Relaxed structures: Fm-3m Au(110) on P63/mmc YCuO2(11-22)

6 cells of Au(110) on 1 of YCuO2(11-22), with [1-10] along [1-100]; the film is strained by +4.8% and −3.7% in the plane and −0.4% along its normal. The learned potential PET-MAD placed the film on the substrate, for up to three pairs of terminations. DFT then relaxed up to 6 Å on each side of the interface, with the rest of the substrate held and the rest of the film rigid, and the same atoms of each slab alone.

The interface (Au48Cu22O44Y22), relaxed in r2SCAN+rVV10:
136
Lattice="6.0948 0 0 0 11.8803 0 0 0 43.2" pbc="T T F"
O 0.979 6.693 6.614
Cu 1.133 8.359 7.197
O 1.173 10.129 7.588
Y 5.937 5.588 7.845
Y 3.039 11.124 7.926
O 4.909 0.304 8.229
O 3.962 6.238 8.199
Cu 3.879 7.962 8.638
Cu 4.952 2.003 8.775
O 5.035 3.776 9.131
O 4.029 9.686 9.156
Y 6.091 10.678 9.362
Y 3.103 4.872 9.592
O 1.004 5.669 9.752
O 2.049 11.663 9.776
Cu 2.096 1.5 10.326
Cu 1.038 7.432 10.261
O 2.066 3.236 10.816
O 1.016 9.149 10.839
Y 0.016 4.115 11.12
Y 3.045 10.121 11.175
O 4.107 5.165 11.486
O 5.08 11.089 11.452
Cu 5.071 0.938 11.979
Cu 4.087 6.889 12.018
O 5.079 2.67 12.522
O 4.063 8.61 12.522
Y 3.047 3.648 12.825
Y 0 9.588 12.825
O 1.016 4.626 13.129
O 2.032 10.566 13.129
Cu 2.032 0.417 13.666
Cu 1.016 6.357 13.666
O 2.032 2.148 14.203
O 1.016 8.089 14.203
Y 0 3.127 14.506
Y 3.047 9.067 14.506
O 4.063 4.105 14.809
O 5.079 10.045 14.809
Cu 4.063 5.836 15.346
Cu 5.079 11.776 15.346
O 5.079 1.627 15.883
O 4.063 7.568 15.883
Y 3.047 2.606 16.186
Y 0 8.546 16.186
O 1.016 3.584 16.49
O 2.032 9.524 16.49
Cu 1.016 5.315 17.027
Cu 2.032 11.255 17.027
O 2.032 1.106 17.564
O 1.016 7.046 17.564
Y 0 2.085 17.867
Y 3.047 8.025 17.867
O 4.063 3.063 18.17
O 5.079 9.003 18.17
Cu 4.063 4.794 18.707
Cu 5.079 10.734 18.707
O 5.079 0.585 19.244
O 4.063 6.525 19.244
Y 3.047 1.563 19.547
Y 0 7.503 19.547
O 1.042 2.595 19.806
O 2.035 8.47 19.844
Cu 1.994 10.194 20.345
Cu 1.028 4.313 20.369
O 1.999 0.022 20.894
O 1 6.025 20.933
Y 6.091 1.144 21.207
Y 3.043 6.989 21.231
O 5.064 7.985 21.499
O 3.976 1.919 21.618
Cu 5.14 9.72 22.019
Cu 4.003 3.657 22.065
O 5.163 11.494 22.43
O 4.068 5.398 22.543
Y 2.991 0.138 22.892
Y 6.065 6.494 22.962
O 1.132 1.484 23.154
O 2.035 7.365 23.249
Cu 1.072 3.192 23.748
Cu 1.832 9.068 23.825
O 1.04 4.942 24.055
O 1.552 10.802 24.217
Y 3.014 5.72 24.44
Y 6.024 0.208 24.517
O 4.668 7.295 24.542
Cu 4.41 9.124 24.594
O 4.189 10.966 24.703
Au 4.617 2.767 26.138
Au 1.645 2.788 26.265
Au 1.643 10.694 26.644
Au 4.757 6.858 26.711
Au 1.508 6.829 26.772
Au 4.539 10.7 26.838
Au 0.086 0.949 27.745
Au 3.152 4.739 27.667
Au 3.093 0.982 27.843
Au 0.062 4.654 27.767
Au 3.075 8.7 28.057
Au 0.101 8.841 28.066
Au 4.654 2.838 29.305
Au 1.609 2.883 29.316
Au 4.675 6.71 29.42
Au 1.628 10.842 29.421
Au 1.606 6.715 29.521
Au 4.661 10.844 29.492
Au 0.107 0.922 30.809
Au 3.129 0.929 30.817
Au 0.075 4.757 30.823
Au 3.156 4.766 30.808
Au 0.089 8.786 30.875
Au 3.152 8.781 30.87
Au 1.618 2.841 32.292
Au 4.666 2.841 32.292
Au 1.618 6.801 32.292
Au 4.666 6.801 32.292
Au 1.618 10.761 32.292
Au 4.666 10.761 32.292
Au 0.096 0.859 33.706
Au 3.143 0.859 33.706
Au 0.096 4.819 33.706
Au 3.143 4.819 33.706
Au 0.096 8.779 33.706
Au 3.143 8.779 33.706
Au 1.62 2.837 35.27
Au 4.668 2.837 35.27
Au 1.62 6.797 35.27
Au 4.668 6.797 35.27
Au 1.62 10.757 35.27
Au 4.668 10.757 35.27
Au 0.098 0.857 36.538
Au 3.145 0.857 36.538
Au 0.098 4.817 36.538
Au 3.145 4.817 36.538
Au 0.098 8.777 36.538
Au 3.145 8.777 36.538

The strained slab of Fm-3m Au(110) alone (Au48), relaxed in r2SCAN+rVV10:
48
Lattice="6.0948 0 0 0 11.8803 0 0 0 23.04" pbc="T T F"
Au 1.609 2.825 6.581
Au 4.656 2.825 6.581
Au 1.609 6.785 6.581
Au 4.656 6.785 6.581
Au 1.609 10.745 6.581
Au 4.656 10.745 6.581
Au 0.085 0.845 7.831
Au 3.132 0.845 7.831
Au 0.085 4.805 7.831
Au 3.132 4.805 7.831
Au 0.085 8.765 7.831
Au 3.132 8.765 7.831
Au 1.607 2.826 9.391
Au 4.655 2.826 9.391
Au 1.607 6.786 9.391
Au 4.655 6.786 9.391
Au 1.607 10.746 9.391
Au 4.655 10.746 9.391
Au 0.083 0.846 10.792
Au 3.131 0.846 10.792
Au 0.083 4.806 10.792
Au 3.131 4.806 10.792
Au 0.083 8.766 10.792
Au 3.131 8.766 10.792
Au 1.606 2.826 12.254
Au 4.654 2.826 12.254
Au 1.606 6.786 12.254
Au 4.654 6.786 12.254
Au 1.606 10.746 12.254
Au 4.654 10.746 12.254
Au 0.084 0.844 13.669
Au 3.131 0.844 13.669
Au 0.084 4.804 13.669
Au 3.131 4.804 13.669
Au 0.084 8.764 13.669
Au 3.131 8.764 13.669
Au 1.608 2.822 15.233
Au 4.656 2.822 15.233
Au 1.608 6.782 15.233
Au 4.656 6.782 15.233
Au 1.608 10.742 15.233
Au 4.656 10.742 15.233
Au 0.086 0.842 16.501
Au 3.133 0.842 16.501
Au 0.086 4.802 16.501
Au 3.133 4.802 16.501
Au 0.086 8.762 16.501
Au 3.133 8.762 16.501
